Relaxed point defects in As3P2Ga5 (Imm2)

Each is one defect in a periodic cell, named by the atoms that it adds and removes. Nearby atoms may have rearranged, and its site needn't be the most stable one. Unless it was free, the lattice is the bulk crystal's, which may come from another functional.

As in place of one Ga atom (As16Ga24P10), relaxed in r2SCAN:
50
Lattice="-7.887 0 5.5787 1.9717 9.8606 2.7894 -3.9435 0 -11.1575" pbc="T T T"
As -3.94 1.985 -9.68
P -6.086 1.907 -8.318
Ga -5.944 3.858 -7.019
Ga -1.973 7.865 -6.919
As -7.897 3.936 -5.578
As -3.944 3.927 -5.62
P -3.953 7.9 -5.606
Ga -3.956 5.966 -4.263
Ga -3.929 1.963 -4.16
Ga -7.883 5.973 -4.22
Ga -3.967 9.817 -4.224
Ga -7.807 1.96 -4.136
P -5.862 1.935 -2.802
P -1.977 1.941 -2.819
As -9.859 5.902 -2.804
As -5.911 5.896 -2.803
As -1.991 5.919 -2.83
As -5.918 9.839 -2.773
As -1.97 9.851 -2.815
P -9.659 1.912 -2.704
Ga -2.007 3.879 -1.483
Ga -9.819 3.866 -1.425
Ga -5.907 3.861 -1.442
Ga -1.975 7.876 -1.371
Ga -5.924 7.855 -1.347
As -0.015 4.028 -0.119
As -3.945 3.931 -0.011
As -7.861 3.954 0.012
P -7.887 7.902 -0.006
P -3.943 7.905 -0.028
P -0.001 7.911 -0.027
Ga -3.935 5.981 1.333
Ga -0.005 5.992 1.345
Ga -3.942 9.843 1.328
Ga -0.027 9.859 1.318
Ga -7.905 1.96 1.425
Ga -4.01 1.953 1.427
Ga -7.873 5.982 1.366
Ga -7.851 9.825 1.371
P -5.959 1.938 2.773
As -5.889 5.932 2.782
As -1.973 5.902 2.775
As -5.891 9.832 2.796
As -1.984 9.848 2.771
Ga -5.897 3.877 4.106
Ga -1.974 7.874 4.216
Ga -5.888 7.875 4.255
P -3.922 7.901 5.584
Ga -3.917 9.858 6.914
As -5.927 9.802 8.309

As in place of one Ga atom (As16Ga24P10, charge -2), loosely relaxed in r2SCAN:
50
Lattice="-7.887 0 5.5787 1.9717 9.8606 2.7894 -3.9435 0 -11.1575" pbc="T T T"
Ga -3.909 1.819 -9.712
P -5.907 1.952 -8.365
Ga -5.944 0.004 -7.014
Ga -5.923 3.893 -7.042
Ga -1.929 7.979 -6.907
As -7.913 0.005 -5.562
As -3.949 0.038 -5.588
As -7.872 3.938 -5.566
As -3.97 3.961 -5.617
P -3.926 7.912 -5.567
Ga -7.892 5.972 -4.194
Ga -3.914 5.971 -4.246
Ga -7.855 1.974 -4.099
Ga -3.919 2.003 -4.132
P -1.931 2.221 -2.936
P -9.821 1.947 -2.772
P -5.883 1.935 -2.78
As -5.885 5.929 -2.802
As -1.975 5.985 -2.794
As -9.823 5.92 -2.716
Ga -5.875 3.89 -1.457
Ga -9.843 0 -1.428
Ga -9.83 3.865 -1.401
Ga -1.9 3.965 -1.411
Ga -5.896 7.887 -1.322
Ga -1.949 7.95 -1.321
P 0.036 7.616 -0.136
As -3.908 3.929 -0.01
As -7.827 3.965 -0.011
P -7.853 7.911 0.016
P -3.934 7.928 0.003
As 0.043 3.866 0.062
As -0.558 9.85 0.781
Ga -3.927 5.974 1.317
Ga -7.828 2.013 1.44
Ga 0.057 5.905 1.41
Ga -7.861 5.986 1.384
Ga -3.921 9.856 1.394
Ga -3.932 1.97 1.491
As 1.756 9.821 2.705
P -5.901 1.931 2.822
As -5.866 5.885 2.782
As -1.972 5.932 2.782
As -5.92 9.855 2.829
As -2.028 9.847 2.895
Ga -5.908 3.86 4.176
Ga -5.86 7.838 4.241
Ga -1.961 7.87 4.298
P -3.934 7.912 5.62
Ga -4.038 9.851 7.012

As in place of one Ga atom (As16Ga24P10, charge -4), loosely relaxed in r2SCAN:
50
Lattice="-7.887 0 5.5787 1.9717 9.8606 2.7894 -3.9435 0 -11.1575" pbc="T T T"
As -3.245 1.928 -8.575
P -5.94 1.94 -8.458
Ga -5.966 0.059 -7.07
Ga -5.943 3.825 -7.092
Ga -2.021 7.939 -7.048
As -7.919 4.002 -5.683
As -3.977 3.977 -5.598
P -3.968 7.942 -5.622
Ga -7.601 2.019 -4.31
Ga -7.924 5.962 -4.209
Ga -4.002 6.015 -4.247
Ga -3.812 1.988 -4.147
As -9.945 5.901 -2.853
P -5.721 1.97 -2.83
P -1.92 1.961 -2.784
As -5.958 5.944 -2.767
As -2.044 5.962 -2.82
As -2.045 9.839 -2.753
As -5.966 9.857 -2.849
P -8.721 1.957 -2.38
Ga -10.079 0.115 -1.601
Ga -10.029 3.78 -1.627
Ga -6.003 0.039 -1.44
Ga -5.975 3.875 -1.417
Ga -1.927 3.93 -1.432
Ga -6.001 7.938 -1.33
Ga -2.049 7.889 -1.319
As -3.986 0.028 -0.043
As -3.968 3.948 -0.013
As -7.984 4.029 -0.002
P -7.982 7.937 -0.022
P -4.03 7.918 0.015
P -0.056 7.924 -0.036
As -0.071 0.181 0.089
As -0.077 3.781 0.093
Ga -0.048 5.929 1.203
Ga -7.889 2.002 1.407
Ga -7.885 6.025 1.388
Ga -3.987 5.974 1.373
Ga 0.05 9.826 1.355
Ga -3.979 1.972 1.479
P -5.966 1.951 2.779
As -5.932 5.95 2.845
As -1.967 5.923 2.752
As -6.025 9.84 2.794
Ga -6.065 0.001 4.171
Ga -6.075 3.879 4.17
Ga -1.996 7.911 4.201
Ga -5.898 7.934 4.29
P -3.933 7.911 5.613

As in place of one Ga atom (As16Ga24P10, charge -3, atomic moments summing to 0.5 μB), loosely relaxed in r2SCAN:
50
Lattice="-7.887 0 5.5787 1.9717 9.8606 2.7894 -3.9435 0 -11.1575" pbc="T T T"
As -3.396 1.586 -8.873
P -6.014 1.909 -8.445
Ga -5.935 3.827 -7.139
Ga -6.024 0.052 -7.026
Ga -2.016 7.945 -7.027
As -3.941 3.935 -5.677
As -7.884 3.999 -5.67
P -3.969 7.951 -5.614
As -7.962 0.038 -5.546
Ga -3.967 5.985 -4.312
Ga -7.699 2.08 -4.187
Ga -7.894 5.985 -4.227
Ga -3.863 1.995 -4.148
As -9.913 5.959 -2.857
P -5.786 1.981 -2.806
P -1.955 1.974 -2.799
As -5.912 5.928 -2.805
As -2.035 5.944 -2.829
As -2.073 9.857 -2.759
P -9.125 2.072 -2.393
Ga -10.202 0.027 -1.676
Ga -6.002 0.026 -1.437
Ga -5.889 3.898 -1.414
Ga -1.901 3.923 -1.428
Ga -9.711 4.046 -1.36
Ga -5.95 7.903 -1.339
Ga -2.02 7.885 -1.337
As -4.006 0.026 -0.039
As -0.081 0.138 0.047
As -3.922 3.951 0
P -7.942 7.866 -0.047
P -3.991 7.918 0.008
P -0.035 7.924 -0.036
As -0.047 3.785 0.093
As -7.802 4.035 0.119
Ga -0.033 5.928 1.21
Ga -0.013 9.851 1.331
Ga -7.918 1.924 1.402
Ga -3.965 5.983 1.371
Ga -4.031 1.967 1.478
Ga -7.849 6.055 1.452
As -6.062 9.829 2.723
P -6.001 1.952 2.781
As -1.953 5.94 2.75
As -5.885 5.956 2.874
Ga -6.02 0.027 4.182
Ga -6.042 3.879 4.177
Ga -1.991 7.915 4.212
Ga -5.874 7.964 4.274
P -3.919 7.942 5.621

As in place of one Ga atom (As16Ga24P10, charge -1, atomic moments summing to 0.5 μB), relaxed in r2SCAN:
50
Lattice="-7.887 0 5.5787 1.9717 9.8606 2.7894 -3.9435 0 -11.1575" pbc="T T T"
As -3.902 2.371 -9.375
P -6.129 1.878 -8.328
Ga -5.962 3.823 -7.042
Ga -1.979 7.908 -6.983
As -3.945 3.891 -5.651
As -7.912 3.915 -5.585
P -3.954 7.879 -5.633
Ga -3.956 5.938 -4.302
Ga -3.991 9.79 -4.259
Ga -7.786 1.921 -4.158
Ga -3.912 1.931 -4.183
Ga -7.897 5.95 -4.23
As -1.999 5.909 -2.856
As -1.971 9.832 -2.861
P -5.845 1.919 -2.826
P -1.975 1.914 -2.838
As -9.873 5.897 -2.821
As -5.91 5.873 -2.828
As -5.929 9.812 -2.802
P -9.587 1.878 -2.689
Ga -9.813 3.847 -1.453
Ga -5.9 3.845 -1.458
Ga -2.01 3.861 -1.517
Ga -5.931 7.838 -1.368
Ga -1.969 7.873 -1.397
As -0.025 4.042 -0.157
P -3.945 7.883 -0.059
As -7.855 3.945 0.001
As -3.941 3.905 -0.025
P -7.898 7.872 -0.033
P -0.003 7.929 -0.048
As -0.018 0.112 0.06
Ga -3.934 5.964 1.313
Ga -0.006 5.994 1.296
Ga -3.935 9.818 1.299
Ga 0.046 9.845 1.342
Ga -4.029 1.907 1.411
Ga -7.903 1.954 1.413
Ga -7.869 5.968 1.353
Ga -7.825 9.785 1.351
As -1.974 5.876 2.749
As -1.979 9.819 2.74
P -5.967 1.913 2.762
As -5.884 5.923 2.77
As -5.872 9.811 2.791
Ga -5.908 3.859 4.084
Ga -1.983 7.855 4.203
Ga -5.879 7.861 4.254
P -3.925 7.889 5.587
Ga -3.997 9.844 6.947

As in place of one Ga atom (As31Ga49P20, charge +2), relaxed in r2SCAN:
100
Lattice="1.9717 -9.8606 8.3681 7.887 0 -11.1575 5.9152 9.8606 8.3681" pbc="T T T"
Ga 5.915 -0.021 -7.002
Ga 9.845 3.818 -6.988
As 7.886 -3.936 -5.607
As 7.904 -0.003 -5.569
Ga 7.83 -5.957 -4.257
Ga 7.839 -1.995 -4.153
Ga 11.839 5.989 -4.222
Ga 7.896 1.962 -4.121
As 9.864 -5.944 -2.813
P 9.867 -1.95 -2.8
P 5.9 -1.93 -2.807
P 5.926 1.947 -2.799
P 9.869 1.928 -2.797
As 9.876 5.908 -2.787
Ga 5.888 -3.876 -1.5
As 9.865 -3.88 -1.43
Ga 1.984 0.011 -1.446
Ga 5.908 0.009 -1.443
Ga 9.871 0.025 -1.387
Ga 5.945 3.875 -1.444
Ga 9.869 3.865 -1.426
Ga 9.867 -7.926 -1.291
Ga 13.81 7.896 -1.343
P 7.889 -7.935 -0.001
As 3.969 -3.938 -0.006
As 7.862 -3.947 0.012
As 11.875 -3.945 0.011
As 3.95 0.003 -0.002
As 7.882 0.017 -0.003
As 11.856 0.019 0.003
As 7.898 3.944 0.001
As 11.846 3.95 -0.01
P 11.838 7.922 -0.014
Ga 3.946 -5.985 1.341
Ga 7.894 5.99 1.345
Ga 11.815 5.989 1.336
Ga 7.919 -6.044 1.383
Ga 3.953 -1.968 1.437
Ga 3.96 1.968 1.444
Ga 7.916 -1.913 1.468
Ga 11.821 -1.915 1.469
Ga 7.894 1.985 1.458
Ga 11.834 2 1.454
As 5.912 -9.851 2.788
As 5.92 -5.898 2.769
As 9.869 -5.916 2.807
P 1.983 -1.942 2.774
P 5.926 -1.943 2.769
P 9.867 -1.941 2.798
P 13.809 -1.944 2.777
P 1.991 1.923 2.787
P 5.919 1.94 2.787
P 9.868 1.944 2.785
P 13.82 1.955 2.785
As 5.912 5.917 2.788
As 9.861 5.921 2.786
Ga 1.977 -3.874 4.124
Ga 5.945 -3.868 4.131
Ga 1.982 -0.022 4.147
Ga 5.927 -0.004 4.144
Ga 13.796 0.008 4.136
Ga 5.924 3.872 4.14
Ga 9.843 3.877 4.133
Ga 5.935 -7.877 4.227
Ga 9.874 -3.871 4.162
Ga 9.863 0.013 4.151
Ga 9.838 7.895 4.221
As 3.957 -3.935 5.549
P 3.951 -7.9 5.568
As 7.897 -3.942 5.577
As 3.945 -0.001 5.589
As 7.892 0.008 5.58
As 11.837 -0.006 5.578
As 11.82 3.93 5.571
As 3.951 3.957 5.563
As 7.887 3.954 5.575
P 7.883 7.93 5.57
Ga 4.012 -5.955 6.901
Ga 7.9 5.997 6.924
Ga 4.003 -1.994 7.004
Ga 7.913 -1.966 7.014
Ga 11.837 -1.979 7.025
Ga 3.95 1.979 7.023
Ga 7.897 1.984 7.019
Ga 11.829 1.959 7.025
As 1.979 -9.844 8.35
As 5.942 -5.922 8.359
P 5.939 -1.924 8.356
P 9.868 -1.939 8.362
P 9.866 1.946 8.358
P 5.924 1.961 8.351
As 5.929 5.933 8.357
Ga 5.964 -3.869 9.661
Ga 5.933 0.022 9.712
Ga 9.861 0.005 9.711
Ga 5.926 3.889 9.715
As 7.897 3.95 11.143
As 7.896 0.012 11.158
Ga 7.891 -1.966 12.595
Ga 7.897 1.989 12.596

As in place of one Ga atom (As31Ga49P20, charge +1, atomic moments summing to 0.6 μB), relaxed in r2SCAN:
100
Lattice="1.9717 -9.8606 8.3681 7.887 0 -11.1575 5.9152 9.8606 8.3681" pbc="T T T"
Ga 5.909 -0.014 -7.015
Ga 9.85 3.826 -6.982
As 7.888 -3.945 -5.586
As 7.885 0.004 -5.579
Ga 7.846 -5.989 -4.251
Ga 11.832 5.985 -4.22
Ga 7.853 -1.978 -4.149
Ga 7.889 1.967 -4.121
As 9.858 -6.03 -2.849
P 5.905 -1.939 -2.798
P 9.858 -1.863 -2.84
P 5.918 1.939 -2.793
P 9.863 1.956 -2.793
As 9.864 5.918 -2.788
Ga 5.887 -3.88 -1.467
As 9.857 -3.883 -1.445
Ga 1.974 -0.003 -1.439
Ga 5.908 0 -1.435
Ga 9.859 0.038 -1.411
Ga 5.924 3.871 -1.436
Ga 9.861 3.883 -1.427
Ga 9.86 -7.941 -1.313
Ga 13.805 7.871 -1.338
P 7.884 -7.93 -0.005
As 7.824 -3.951 0.049
As 3.946 -3.948 0
As 3.942 -0.003 0.004
As 7.882 0.006 0.003
As 11.835 0.005 0.003
As 7.889 3.945 0
As 11.833 3.945 0
P 11.833 7.912 -0.008
As 11.894 -3.952 0.053
Ga 3.939 -5.993 1.353
Ga 7.894 -6.032 1.383
Ga 3.945 -1.978 1.445
Ga 3.947 1.968 1.448
Ga 11.823 1.98 1.449
Ga 7.892 5.987 1.354
Ga 11.824 5.985 1.354
Ga 7.89 -1.939 1.471
Ga 11.825 -1.94 1.471
Ga 7.886 1.98 1.451
As 5.909 -5.916 2.787
As 9.858 -5.918 2.803
P 1.976 -1.951 2.784
P 5.912 -1.941 2.787
P 9.858 -1.943 2.793
P 13.805 -1.942 2.787
P 1.978 1.926 2.788
P 5.914 1.943 2.784
P 9.856 1.937 2.785
P 13.801 1.937 2.778
As 5.918 5.915 2.792
As 9.859 5.911 2.791
As 9.855 9.856 2.786
Ga 1.974 -3.88 4.141
Ga 5.925 -3.875 4.145
Ga 1.973 -0.017 4.147
Ga 5.916 0.003 4.145
Ga 9.856 0.002 4.15
Ga 13.795 0.001 4.147
Ga 5.916 3.871 4.145
Ga 9.844 3.867 4.142
Ga 5.925 -7.895 4.231
Ga 9.862 -3.873 4.158
Ga 9.846 7.884 4.231
P 3.949 -7.923 5.565
As 3.947 -3.947 5.572
As 7.889 -3.947 5.581
As 3.942 0.002 5.584
As 7.885 0.001 5.583
As 11.829 -0.003 5.583
As 3.949 3.943 5.58
As 7.882 3.944 5.581
As 11.822 3.934 5.574
P 7.884 7.917 5.574
Ga 3.983 -5.991 6.909
Ga 7.884 5.987 6.933
Ga 3.976 -1.978 7.009
Ga 7.899 -1.974 7.022
Ga 11.831 -1.975 7.028
Ga 3.948 1.971 7.034
Ga 7.886 1.973 7.029
Ga 11.825 1.966 7.027
As 5.923 -5.922 8.366
P 5.924 -1.941 8.361
P 9.861 -1.943 8.364
P 5.918 1.939 8.366
P 9.858 1.941 8.363
As 5.916 5.908 8.366
As 5.915 9.842 8.364
Ga 5.945 -3.877 9.697
Ga 5.919 -0.002 9.721
Ga 9.854 -0.001 9.719
Ga 5.915 3.869 9.725
As 7.886 0.001 11.161
As 7.887 3.943 11.154
Ga 7.887 -1.972 12.604
Ga 7.888 1.976 12.602
